Relaxed crystal structures

Co3SnSi (Pmmm), relaxed in r2SCAN:
{"group": "Pmmm", "cell": {"a": 2.793, "b": 3.768, "c": 6.139}, "sites": [["Co", "1a", 0, 0, 0], ["Co", "2r", 0, 0.5, 0.2941], ["Sn", "1d", 0.5, 0, 0.5], ["Si", "1f", 0.5, 0.5, 0]]}

Co3SnSi (R-3m), relaxed in r2SCAN:
{"group": "R-3m", "cell": {"a": 4.975, "c": 19.607}, "sites": [["Co", "18h", 0.4944, 0.5056, 0.1131], ["Si", "6c", 0, 0, 0.1266], ["Sn", "6c", 0, 0, 0.3303]]}

Co3SnSi (P-6m2), relaxed in r2SCAN:
{"group": "P-6m2", "cell": {"a": 3.856, "c": 5.286}, "sites": [["Co", "2g", 0, 0, 0.2333], ["Si", "1c", "1/3", "2/3", 0], ["Co", "1e", "2/3", "1/3", 0], ["Sn", "1f", "2/3", "1/3", 0.5]]}

Sn (I4/mmm), no spin, relaxed in r2SCAN:
{"group": "I4/mmm", "cell": {"a": 4.077, "c": 7.433}, "sites": [["Sn", "4e", 0, 0, 0.1931]]}

Co3SnSi (Amm2), relaxed in r2SCAN:
{"group": "Amm2", "cell": {"a": 3.862, "b": 3.876, "c": 39.277}, "sites": [["Co", "2b", 0.5, 0, 0], ["Co", "2a", 0, 0, 0.5], ["Si", "2a", 0, 0, 0.0339], ["Co", "2b", 0.5, 0, 0.533], ["Co", "2b", 0.5, 0, 0.07], ["Co", "2a", 0, 0, 0.5701], ["Si", "2b", 0.5, 0, 0.6058], ["Co", "2a", 0, 0, 0.1061], ["Co", "2b", 0.5, 0, 0.1421], ["Co", "2a", 0, 0, 0.6422], ["Si", "2a", 0, 0, 0.1786], ["Co", "2b", 0.5, 0, 0.6774], ["Co", "2b", 0.5, 0, 0.2132], ["Co", "2a", 0, 0, 0.7136], ["Si", "2b", 0.5, 0, 0.7461], ["Co", "2a", 0, 0, 0.2549], ["Sn", "2b", 0.5, 0, 0.3049], ["Sn", "2a", 0, 0, 0.8406], ["Sn", "2a", 0, 0, 0.9181], ["Sn", "2b", 0.5, 0, 0.453]]}

Co3SnSi (P4/nmm), relaxed in r2SCAN:
{"group": "P4/nmm", "origin": 2, "cell": {"a": 3.927, "c": 35.582}, "sites": [["Si", "2c", 0.25, 0.25, -0.0016], ["Co", "4f", 0.75, 0.25, 0.0371], ["Si", "2c", 0.25, 0.25, 0.0775], ["Co", "2c", 0.25, 0.25, 0.9224], ["Co", "4f", 0.75, 0.25, 0.1159], ["Co", "2c", 0.25, 0.25, 0.1547], ["Si", "2c", 0.25, 0.25, 0.8456], ["Co", "4f", 0.75, 0.25, 0.1937], ["Si", "2c", 0.25, 0.25, 0.2324], ["Co", "2c", 0.25, 0.25, 0.7671], ["Co", "4f", 0.75, 0.25, 0.2706], ["Co", "2c", 0.25, 0.25, 0.3111], ["Sn", "2c", 0.25, 0.25, 0.6769], ["Sn", "2c", 0.25, 0.25, 0.3848], ["Sn", "2c", 0.25, 0.25, 0.5775], ["Sn", "2c", 0.25, 0.25, 0.4792]]}

Co3SnSi (P4/nmm), relaxed in r2SCAN:
{"group": "P4/nmm", "origin": 2, "cell": {"a": 3.919, "c": 72.029}, "sites": [["Si", "2c", 0.25, 0.25, -0.0008], ["Co", "4f", 0.75, 0.25, 0.0184], ["Si", "2c", 0.25, 0.25, 0.0384], ["Co", "2c", 0.25, 0.25, 0.9616], ["Co", "4f", 0.75, 0.25, 0.0574], ["Co", "2c", 0.25, 0.25, 0.0767], ["Si", "2c", 0.25, 0.25, 0.9234], ["Co", "4f", 0.75, 0.25, 0.0959], ["Si", "2c", 0.25, 0.25, 0.1153], ["Co", "2c", 0.25, 0.25, 0.8848], ["Co", "4f", 0.75, 0.25, 0.1344], ["Co", "2c", 0.25, 0.25, 0.1537], ["Si", "2c", 0.25, 0.25, 0.8463], ["Co", "4f", 0.75, 0.25, 0.1729], ["Si", "2c", 0.25, 0.25, 0.1922], ["Co", "2c", 0.25, 0.25, 0.8079], ["Co", "4f", 0.75, 0.25, 0.2114], ["Co", "2c", 0.25, 0.25, 0.2306], ["Si", "2c", 0.25, 0.25, 0.7694], ["Co", "4f", 0.75, 0.25, 0.2499], ["Si", "2c", 0.25, 0.25, 0.2691], ["Co", "2c", 0.25, 0.25, 0.7304], ["Co", "4f", 0.75, 0.25, 0.288], ["Co", "2c", 0.25, 0.25, 0.3082], ["Sn", "2c", 0.25, 0.25, 0.6856], ["Sn", "2c", 0.25, 0.25, 0.3444], ["Sn", "2c", 0.25, 0.25, 0.6358], ["Sn", "2c", 0.25, 0.25, 0.3921], ["Sn", "2c", 0.25, 0.25, 0.5852], ["Sn", "2c", 0.25, 0.25, 0.4401], ["Sn", "2c", 0.25, 0.25, 0.537], ["Sn", "2c", 0.25, 0.25, 0.4879]]}

Co3SnSi (P4/nmm), relaxed in r2SCAN:
{"group": "P4/nmm", "origin": 2, "cell": {"a": 3.947, "c": 73.438}, "sites": [["Si", "2c", 0.25, 0.25, -0.0008], ["Co", "4f", 0.75, 0.25, 0.0179], ["Si", "2c", 0.25, 0.25, 0.0374], ["Co", "2c", 0.25, 0.25, 0.9626], ["Co", "4f", 0.75, 0.25, 0.0558], ["Co", "2c", 0.25, 0.25, 0.0746], ["Si", "2c", 0.25, 0.25, 0.9257], ["Co", "4f", 0.75, 0.25, 0.0934], ["Si", "2c", 0.25, 0.25, 0.1121], ["Co", "2c", 0.25, 0.25, 0.888], ["Co", "4f", 0.75, 0.25, 0.1306], ["Co", "2c", 0.25, 0.25, 0.1494], ["Si", "2c", 0.25, 0.25, 0.8503], ["Co", "4f", 0.75, 0.25, 0.1681], ["Si", "2c", 0.25, 0.25, 0.1869], ["Co", "2c", 0.25, 0.25, 0.8131], ["Co", "4f", 0.75, 0.25, 0.2056], ["Co", "2c", 0.25, 0.25, 0.2244], ["Si", "2c", 0.25, 0.25, 0.7759], ["Co", "4f", 0.75, 0.25, 0.2431], ["Si", "2c", 0.25, 0.25, 0.2618], ["Co", "2c", 0.25, 0.25, 0.7378], ["Co", "4f", 0.75, 0.25, 0.2797], ["Co", "2c", 0.25, 0.25, 0.301], ["Sn", "2c", 0.25, 0.25, 0.6953], ["Sn", "2c", 0.25, 0.25, 0.3362], ["Sn", "2c", 0.25, 0.25, 0.6483], ["Sn", "2c", 0.25, 0.25, 0.6091], ["Sn", "2c", 0.25, 0.25, 0.4033], ["Sn", "2c", 0.25, 0.25, 0.4422], ["Sn", "2c", 0.25, 0.25, 0.5452], ["Sn", "2c", 0.25, 0.25, 0.5064]]}

Co3SnSi (Pnma), relaxed in r2SCAN:
{"group": "Pnma", "cell": {"a": 6.556, "b": 5.03, "c": 8.131}, "sites": [["Co", "4c", 0.9146, 0.25, 0.1408], ["Co", "8d", 0.2755, 0.0009, 0.0999], ["Si", "4c", 0.5757, 0.25, 0.1146], ["Sn", "4c", 0.5852, 0.25, 0.6456]]}

Co3SnSi (Pmc21), relaxed in r2SCAN:
{"group": "Pmc2_1", "cell": {"a": 3.804, "b": 28.582, "c": 4.829}, "sites": [["Co", "2a", 0, 0.0002, -0.0075], ["Co", "2a", 0, 0.2576, 0], ["Co", "2a", 0, 0.2627, 0.4903], ["Co", "2a", 0, 0.3364, 0.1535], ["Co", "2a", 0, 0.4238, 0.6527], ["Co", "2a", 0, 0.4936, 0.0074], ["Co", "2b", 0.5, 0.1285, -0.0071], ["Co", "2b", 0.5, 0.129, 0.4915], ["Co", "2b", 0.5, 0.3017, 0.8018], ["Co", "2b", 0.5, 0.3727, 0.45], ["Co", "2b", 0.5, 0.3855, 0.9483], ["Co", "2b", 0.5, 0.4557, 0.3034], ["Sn", "2a", 0, 0.0824, 0.7407], ["Sn", "2a", 0, 0.1752, 0.2452], ["Sn", "2b", 0.5, 0.0463, 0.2436], ["Sn", "2b", 0.5, 0.2099, 0.7362], ["Si", "2a", 0, 0.3428, 0.6751], ["Si", "2a", 0, 0.4166, 0.1766], ["Si", "2b", 0.5, 0.2959, 0.2844], ["Si", "2b", 0.5, 0.4634, 0.7789]]}
